Relaxed structures from a DFT study of C on As's site at the perfect screw dislocation in GaAs (F-43m)

They can include metastable forms and reference structures, such as a clean host or a free molecule. Learned potentials proposed many of the starting structures, and made any amorphous part.

The defect in the dipole's cell (As287CGa288, charge -1), relaxed in r2SCAN:
576
Lattice="21.2493 -19.6576 2.0034 20.655 19.6576 -2.0062 0 0 16.0337" pbc="T T T"
Ga 30.102 10.228 -0.956
As 13.835 9.351 -0.753
Ga 13.837 6.898 -0.677
Ga 27.77 7.002 -0.713
As 27.774 9.454 -0.726
Ga 16.153 10.177 -0.605
Ga 23.124 10.256 -0.558
As 16.151 12.629 -0.58
Ga 25.428 13.558 -0.587
As 18.511 6.121 -0.497
As 25.47 6.153 -0.52
Ga 20.823 6.96 -0.472
As 20.81 9.416 -0.526
As 23.114 12.714 -0.506
Ga 18.46 13.472 -0.484
As 23.189 2.876 -0.281
Ga 18.547 3.669 -0.343
Ga 25.499 3.687 -0.346
As 18.437 15.924 -0.341
Ga 20.735 16.78 -0.303
As 14.193 -0.503 0.049
Ga 16.437 0.38 -0.032
Ga 23.316 0.433 0.021
Ga 40.744 0.396 0.009
As 20.656 19.229 -0.033
Ga 5.788 0.485 0.112
As 27.826 -0.382 0.171
As 25.715 -3.642 0.399
Ga 14.125 -2.955 0.389
As 5.686 2.926 0.385
Ga 35.971 3.585 0.44
Ga 28.06 -2.839 0.492
As 33.661 2.707 0.626
Ga 8.001 3.703 0.62
As 11.854 -3.883 0.699
As 8.005 6.17 0.733
As 30.383 -6.922 0.844
Ga 11.81 -6.3 0.78
Ga 31.277 6.927 0.928
As 10.327 9.419 0.977
As 31.283 9.391 0.995
As 9.458 -6.973 1.128
Ga 32.732 -6.217 1.131
Ga 10.324 6.957 1.06
As 32.734 -3.781 1.157
Ga 12.658 10.195 1.205
As 12.728 2.789 1.335
As 28.944 6.185 1.26
Ga 26.612 10.28 1.31
Ga 28.892 3.742 1.418
As 15.016 6.095 1.375
As 17.323 9.378 1.421
As 24.295 9.448 1.433
As 26.614 12.742 1.371
Ga 14.973 13.452 1.406
Ga 35.035 -2.945 1.521
Ga 7.041 -2.766 1.53
Ga 15.033 3.637 1.528
As 21.991 6.148 1.543
Ga 17.333 6.923 1.481
Ga 24.302 6.991 1.476
Ga 19.636 10.215 1.477
As 19.624 12.669 1.518
Ga 21.933 13.511 1.521
As 4.74 -3.639 1.585
As 10.716 -0.566 1.666
As 19.717 2.846 1.699
As 26.648 2.799 1.669
Ga 22.022 3.692 1.703
As 21.899 15.964 1.674
As 34.942 -0.515 1.894
Ga 12.951 0.373 1.926
As 17.515 -0.456 2.037
Ga 37.24 0.34 1.978
Ga 2.278 0.438 2.004
Ga 19.812 0.398 1.996
As 24.484 -0.398 2.082
As 6.96 -0.33 2.095
As 20.004 -16.812 2.295
Ga 22.304 -15.954 2.309
As 22.205 -3.69 2.295
Ga 17.574 -2.908 2.283
As 22.279 -13.499 2.447
As 19.925 -6.99 2.447
As 15.271 -3.756 2.41
Ga 24.51 -2.843 2.358
Ga 26.832 0.329 2.36
As 37.158 2.786 2.392
Ga 4.53 3.736 2.408
Ga 17.616 -12.753 2.499
Ga 24.59 -12.657 2.518
As 17.615 -10.293 2.549
As 24.588 -10.199 2.548
Ga 19.93 -9.446 2.496
Ga 15.277 -6.212 2.545
Ga 22.238 -6.141 2.451
As 15.3 -13.603 2.601
As 26.897 -6.897 2.598
As 29.202 -3.567 2.63
Ga 10.613 -2.913 2.618
Ga 26.899 -9.35 2.676
As 31.567 -0.435 2.724
As 9.175 3.018 2.722
Ga 12.958 -9.492 2.769
As 12.965 -7.038 2.78
Ga 29.204 -6.044 2.792
Ga 32.403 3.561 2.797
As 32.435 6.046 2.858
Ga 31.548 -2.844 3.06
Ga 9.078 0.613 3.07
As 11.52 6.12 3.134
Ga 30.108 10.239 3.051
As 33.905 -7.012 3.181
Ga 8.287 -6.101 3.195
Ga 11.524 3.651 3.231
Ga 13.839 6.928 3.334
Ga 27.779 6.995 3.303
As 13.828 9.389 3.255
As 27.781 9.454 3.281
As 8.315 -3.629 3.365
As 30.051 2.847 3.369
Ga 16.15 10.197 3.404
As 16.138 12.65 3.429
Ga 25.425 13.548 3.413
As 36.202 -3.758 3.534
As 18.506 6.11 3.51
As 25.466 6.177 3.472
Ga 20.818 6.953 3.534
As 20.808 9.409 3.481
Ga 23.122 10.247 3.452
As 23.113 12.704 3.5
Ga 18.45 13.482 3.526
Ga 3.542 -2.833 3.648
As 16.222 2.81 3.593
Ga 25.498 3.724 3.62
Ga 38.502 -2.915 3.675
As 23.193 2.871 3.72
Ga 18.535 3.654 3.665
As 18.418 15.936 3.667
Ga 20.719 16.786 3.708
Ga 29.602 0.411 3.758
As 38.44 -0.466 3.943
Ga 33.608 0.329 3.939
As 3.387 -0.393 3.989
As 20.98 -0.43 4.018
Ga 16.275 0.371 3.98
Ga 23.269 0.414 4.018
Ga 40.729 0.393 4.002
As 20.634 19.235 3.986
As 13.944 -0.482 4.078
C 27.809 -0.352 4.086
Ga 5.654 0.443 4.075
As 23.477 -16.77 4.289
Ga 18.808 -16.009 4.332
As 18.738 -3.734 4.3
Ga 21.041 -2.881 4.273
Ga 18.757 -6.189 4.444
As 25.742 -3.579 4.393
Ga 14.081 -2.928 4.396
Ga 27.95 -2.392 4.359
As 5.709 2.913 4.394
As 18.794 -13.549 4.479
As 25.76 -13.466 4.528
Ga 21.107 -12.695 4.46
As 21.108 -10.235 4.501
Ga 23.425 -9.379 4.536
As 16.446 -7.036 4.534
As 23.431 -6.916 4.478
Ga 35.931 3.587 4.458
Ga 16.442 -9.495 4.57
Ga 25.754 -6.046 4.563
Ga 14.113 -12.805 4.653
Ga 28.073 -12.637 4.697
As 14.128 -10.342 4.72
As 28.076 -10.182 4.701
As 11.746 -3.664 4.684
As 33.616 2.738 4.685
Ga 7.997 3.844 4.679
As 30.396 -6.92 4.832
Ga 11.758 -6.152 4.779
As 7.987 6.267 4.754
Ga 30.398 -9.38 4.924
Ga 31.271 6.926 4.932
As 10.332 9.441 4.978
As 31.283 9.392 4.996
As 9.45 -6.952 5.141
Ga 32.722 -6.138 5.124
As 32.702 -3.697 5.148
Ga 10.331 6.98 5.063
Ga 12.65 10.244 5.213
As 28.95 6.168 5.275
Ga 26.604 10.282 5.31
As 12.723 2.738 5.373
Ga 28.933 3.711 5.429
As 15.013 6.076 5.376
As 17.323 9.375 5.422
As 24.293 9.439 5.441
As 26.601 12.736 5.378
Ga 14.961 13.477 5.417
Ga 35.011 -2.919 5.522
Ga 7.061 -2.808 5.503
Ga 15.032 3.611 5.543
As 21.99 6.147 5.548
Ga 17.329 6.917 5.487
Ga 24.302 6.98 5.484
Ga 19.637 10.214 5.482
As 19.629 12.671 5.519
Ga 21.94 13.515 5.525
As 4.747 -3.655 5.584
As 26.65 2.848 5.607
Ga 26.848 0.361 5.714
Ga 9.045 0.561 5.678
As 19.717 2.844 5.703
Ga 22.022 3.692 5.693
As 21.911 15.971 5.671
As 34.939 -0.487 5.865
As 17.512 -0.464 5.983
As 6.835 -0.386 6.025
As 24.486 -0.38 6.022
Ga 37.23 0.35 5.957
Ga 2.272 0.439 6.046
Ga 19.8 0.395 5.967
Ga 12.859 0.332 6.141
As 19.995 -16.815 6.298
Ga 22.298 -15.96 6.311
As 22.213 -3.687 6.31
Ga 17.565 -2.913 6.276
Ga 24.516 -2.821 6.338
As 15.264 -3.764 6.39
As 37.156 2.791 6.39
Ga 4.526 3.735 6.387
As 22.283 -13.503 6.452
Ga 17.605 -12.754 6.506
Ga 24.594 -12.652 6.525
Ga 19.927 -9.446 6.505
As 19.925 -6.988 6.458
Ga 15.275 -6.219 6.538
Ga 22.238 -6.139 6.458
As 29.22 -3.531 6.513
As 15.29 -13.601 6.619
As 17.612 -10.292 6.56
As 24.594 -10.195 6.553
As 26.916 -6.891 6.601
Ga 12.954 -9.492 6.74
Ga 26.912 -9.353 6.674
As 12.958 -7.034 6.725
Ga 29.222 -5.995 6.745
As 9.171 2.878 6.653
Ga 10.612 -3.013 6.831
Ga 32.378 3.627 6.834
As 31.592 -0.374 6.893
As 32.447 6.098 6.876
Ga 31.533 -2.777 7.097
As 10.702 -0.586 7.09
As 11.505 6.115 7.132
Ga 30.103 10.231 7.056
As 33.883 -6.95 7.193
Ga 8.268 -6.109 7.213
Ga 11.481 3.651 7.204
As 13.832 9.368 7.235
Ga 13.836 6.91 7.326
Ga 27.767 7.019 7.285
As 27.772 9.466 7.279
As 8.274 -3.651 7.403
As 30.087 2.844 7.406
Ga 16.15 10.19 7.404
As 16.144 12.645 7.422
Ga 25.43 13.557 7.425
As 36.183 -3.731 7.544
As 18.515 6.12 7.517
As 25.474 6.144 7.469
Ga 20.826 6.958 7.542
As 20.813 9.414 7.489
Ga 23.127 10.254 7.458
As 23.117 12.712 7.509
Ga 18.455 13.478 7.526
Ga 3.558 -2.826 7.646
As 16.249 2.813 7.608
Ga 25.504 3.674 7.621
Ga 38.487 -2.904 7.688
As 23.184 2.879 7.722
Ga 18.549 3.667 7.671
As 18.431 15.933 7.66
Ga 20.731 16.782 7.706
Ga 33.67 0.303 7.925
As 38.393 -0.456 7.954
As 3.485 -0.381 7.999
As 20.96 -0.422 8.01
As 27.793 -0.376 7.98
Ga 16.442 0.378 7.983
Ga 23.265 0.43 7.97
Ga 40.688 0.395 8.01
As 20.642 19.232 7.958
As 14.197 -0.503 8.066
Ga 5.788 0.486 8.127
As 23.469 -16.767 8.297
Ga 18.803 -16.008 8.334
As 18.727 -3.722 8.306
Ga 21.033 -2.872 8.275
As 25.707 -3.649 8.401
Ga 14.126 -2.954 8.405
As 5.686 2.926 8.399
As 18.792 -13.551 8.482
As 25.762 -13.465 8.537
Ga 21.104 -12.703 8.463
As 21.102 -10.247 8.506
Ga 23.416 -9.401 8.542
As 16.439 -7.018 8.542
As 23.411 -6.948 8.484
Ga 18.752 -6.178 8.451
Ga 28.026 -2.785 8.457
Ga 30.026 0.476 8.477
Ga 35.952 3.608 8.457
Ga 16.44 -9.477 8.578
Ga 25.724 -6.096 8.565
Ga 8.001 3.704 8.635
Ga 14.116 -12.759 8.663
Ga 28.069 -12.616 8.738
As 14.12 -10.291 8.727
As 28.075 -10.165 8.723
As 11.856 -3.882 8.714
As 33.656 2.743 8.658
As 8.006 6.171 8.745
As 30.397 -6.9 8.821
Ga 11.811 -6.299 8.794
Ga 30.403 -9.367 8.928
Ga 31.28 6.962 8.94
As 10.329 9.418 8.981
As 31.289 9.419 9.012
As 9.459 -6.97 9.142
Ga 10.325 6.957 9.071
Ga 32.708 -6.1 9.168
As 32.693 -3.626 9.212
Ga 12.664 10.185 9.2
As 28.937 6.264 9.271
Ga 26.613 10.284 9.322
As 12.73 2.789 9.352
Ga 28.958 3.84 9.358
As 15.018 6.094 9.379
As 17.323 9.379 9.428
As 24.3 9.438 9.445
As 26.615 12.745 9.386
Ga 14.979 13.451 9.419
Ga 7.043 -2.767 9.544
Ga 15.036 3.636 9.539
Ga 17.334 6.923 9.493
Ga 24.313 6.976 9.479
Ga 19.637 10.214 9.489
As 19.625 12.67 9.526
Ga 21.935 13.509 9.535
As 4.741 -3.64 9.598
Ga 35.019 -2.915 9.562
As 26.674 2.901 9.642
As 21.996 6.148 9.558
As 10.721 -0.566 9.685
As 19.722 2.846 9.716
Ga 22.026 3.692 9.708
As 21.9 15.964 9.683
As 34.923 -0.469 9.901
Ga 12.956 0.374 9.945
Ga 26.626 0.431 9.945
As 24.356 -0.399 10.043
Ga 2.268 0.436 10.008
Ga 19.823 0.4 10.008
Ga 37.229 0.375 9.999
As 17.523 -0.453 10.055
As 6.961 -0.33 10.108
As 19.993 -16.812 10.301
Ga 22.297 -15.957 10.32
As 22.203 -3.693 10.312
Ga 17.578 -2.905 10.3
Ga 24.51 -2.842 10.344
As 15.275 -3.75 10.427
As 37.171 2.815 10.398
Ga 4.527 3.731 10.421
As 22.276 -13.502 10.459
Ga 17.618 -12.746 10.511
Ga 24.588 -12.66 10.532
Ga 19.93 -9.445 10.51
As 19.922 -6.989 10.462
Ga 22.233 -6.144 10.463
As 15.304 -13.583 10.615
As 17.617 -10.286 10.563
As 24.59 -10.202 10.561
As 26.91 -6.897 10.613
Ga 15.282 -6.205 10.56
As 29.264 -3.609 10.607
Ga 10.615 -2.913 10.635
Ga 26.903 -9.351 10.69
As 9.174 3.017 10.737
Ga 12.965 -9.476 10.783
As 12.97 -7.026 10.795
Ga 29.241 -6.076 10.782
Ga 32.48 3.657 10.77
As 32.474 6.119 10.873
Ga 29.988 0.636 10.991
Ga 9.078 0.612 11.085
As 11.517 6.119 11.149
Ga 30.111 10.253 11.069
As 33.918 -7.026 11.164
Ga 8.289 -6.099 11.21
Ga 11.522 3.651 11.246
Ga 31.584 -2.918 11.288
As 30.134 3.041 11.331
Ga 13.843 6.913 11.341
Ga 27.775 7.029 11.315
As 13.835 9.367 11.254
As 27.779 9.48 11.304
As 8.316 -3.628 11.381
Ga 16.153 10.185 11.415
As 16.149 12.639 11.436
Ga 25.425 13.545 11.431
As 36.226 -3.755 11.541
As 18.507 6.11 11.525
As 25.472 6.181 11.493
Ga 20.822 6.951 11.55
As 20.808 9.408 11.496
Ga 23.126 10.239 11.466
As 23.114 12.699 11.514
Ga 18.458 13.478 11.538
As 16.225 2.813 11.61
Ga 25.499 3.724 11.621
Ga 38.524 -2.909 11.688
Ga 3.544 -2.836 11.66
As 23.196 2.884 11.74
Ga 18.539 3.654 11.682
As 18.435 15.933 11.677
Ga 20.733 16.786 11.722
As 38.469 -0.456 11.939
As 3.383 -0.395 11.995
As 20.985 -0.424 12.047
As 27.902 -0.323 11.993
Ga 16.289 0.374 12.001
Ga 23.267 0.438 12.03
Ga 33.937 0.363 12.035
Ga 40.754 0.399 12.006
As 20.649 19.236 11.997
As 13.955 -0.478 12.097
Ga 5.651 0.44 12.086
As 23.473 -16.773 12.3
Ga 18.822 -16 12.343
As 18.745 -3.725 12.319
Ga 21.05 -2.875 12.291
As 31.704 -0.579 12.259
As 25.699 -3.639 12.412
Ga 14.085 -2.924 12.413
As 5.705 2.908 12.41
As 18.798 -13.543 12.492
As 25.755 -13.473 12.543
Ga 21.109 -12.698 12.475
As 21.103 -10.241 12.516
Ga 23.417 -9.398 12.55
As 23.411 -6.941 12.492
Ga 18.764 -6.179 12.461
Ga 28.004 -2.767 12.46
Ga 35.998 3.631 12.472
Ga 16.458 -9.474 12.585
As 16.455 -7.019 12.55
Ga 25.728 -6.096 12.575
Ga 14.144 -12.758 12.666
Ga 28.069 -12.649 12.712
As 14.146 -10.306 12.737
As 28.072 -10.197 12.716
As 11.749 -3.659 12.702
As 33.698 2.779 12.651
Ga 7.993 3.836 12.695
As 30.408 -6.963 12.849
Ga 11.762 -6.145 12.797
As 7.981 6.258 12.771
Ga 30.399 -9.415 12.94
Ga 31.287 6.948 12.941
As 10.329 9.425 13.007
As 31.289 9.408 13.017
Ga 10.326 6.967 13.084
As 9.452 -6.941 13.161
Ga 32.768 -6.305 13.167
As 32.816 -3.89 13.211
Ga 12.671 10.16 13.238
As 28.955 6.208 13.288
Ga 26.603 10.282 13.339
As 12.721 2.739 13.389
Ga 28.948 3.76 13.378
As 15.01 6.076 13.395
As 17.322 9.372 13.439
As 26.599 12.737 13.402
Ga 14.985 13.433 13.438
Ga 7.059 -2.81 13.52
Ga 17.329 6.914 13.503
Ga 24.305 6.975 13.508
As 24.294 9.436 13.463
Ga 19.637 10.212 13.498
As 19.63 12.669 13.536
Ga 21.942 13.513 13.541
As 4.745 -3.657 13.601
Ga 35.084 -2.965 13.564
Ga 15.031 3.612 13.56
As 21.99 6.149 13.57
Ga 9.04 0.558 13.693
As 19.722 2.846 13.725
As 26.657 2.924 13.661
Ga 22.025 3.695 13.719
As 21.913 15.97 13.69
As 35.155 -0.515 13.921
As 17.528 -0.457 14.012
As 6.83 -0.388 14.04
Ga 19.822 0.399 14.007
Ga 37.395 0.368 14.011
Ga 26.752 0.486 13.994
As 24.461 -0.388 14.069
Ga 2.283 0.437 14.06
Ga 12.857 0.333 14.157
As 20.005 -16.811 14.31
Ga 22.304 -15.961 14.326
As 22.219 -3.681 14.33
Ga 17.57 -2.907 14.296
As 15.268 -3.758 14.409
Ga 24.532 -2.838 14.376
As 37.196 2.801 14.408
Ga 4.526 3.732 14.405
As 22.282 -13.505 14.469
Ga 17.63 -12.734 14.524
Ga 24.592 -12.662 14.543
Ga 19.936 -9.437 14.523
As 19.929 -6.98 14.476
Ga 22.242 -6.136 14.476
As 15.317 -13.568 14.634
As 17.623 -10.277 14.578
As 24.584 -10.208 14.57
As 26.896 -6.928 14.618
Ga 15.281 -6.212 14.557
As 29.214 -3.662 14.585
Ga 26.902 -9.383 14.693
As 12.962 -7.025 14.744
As 9.168 2.874 14.671
Ga 12.963 -9.48 14.758
Ga 29.219 -6.119 14.786
Ga 10.611 -3.013 14.848
As 31.762 -0.662 14.8
Ga 32.502 3.638 14.786
As 32.463 6.102 14.882
Ga 31.566 -3.091 15.108
As 10.699 -0.587 15.105
As 33.927 -7.061 15.223
Ga 8.267 -6.108 15.234
Ga 11.478 3.648 15.223
As 11.503 6.111 15.154
As 8.272 -3.65 15.422
As 30.144 2.977 15.377
As 36.231 -3.776 15.574
As 16.246 2.817 15.627
Ga 38.524 -2.918 15.708
Ga 3.559 -2.826 15.665
Ga 29.947 0.598 15.718
Ga 33.867 0.312 15.888
As 38.474 -0.471 16.004
As 3.485 -0.382 16.02
As 20.996 -0.416 16.059
As 23.471 -16.769 16.316
As 18.732 -3.718 16.324
Ga 21.038 -2.869 16.298
Ga 18.836 -15.995 16.356
As 18.805 -13.541 16.503
Ga 21.114 -12.697 16.483
As 21.106 -10.241 16.525
As 23.412 -6.942 16.502
Ga 18.757 -6.175 16.471
As 25.759 -13.47 16.557
Ga 16.447 -9.473 16.597
Ga 23.419 -9.397 16.561
As 16.443 -7.015 16.561
Ga 25.726 -6.097 16.582
Ga 14.135 -12.751 16.68
As 14.125 -10.287 16.746
As 28.067 -10.179 16.745
Ga 28.066 -12.627 16.758
Ga 30.393 -9.388 16.961
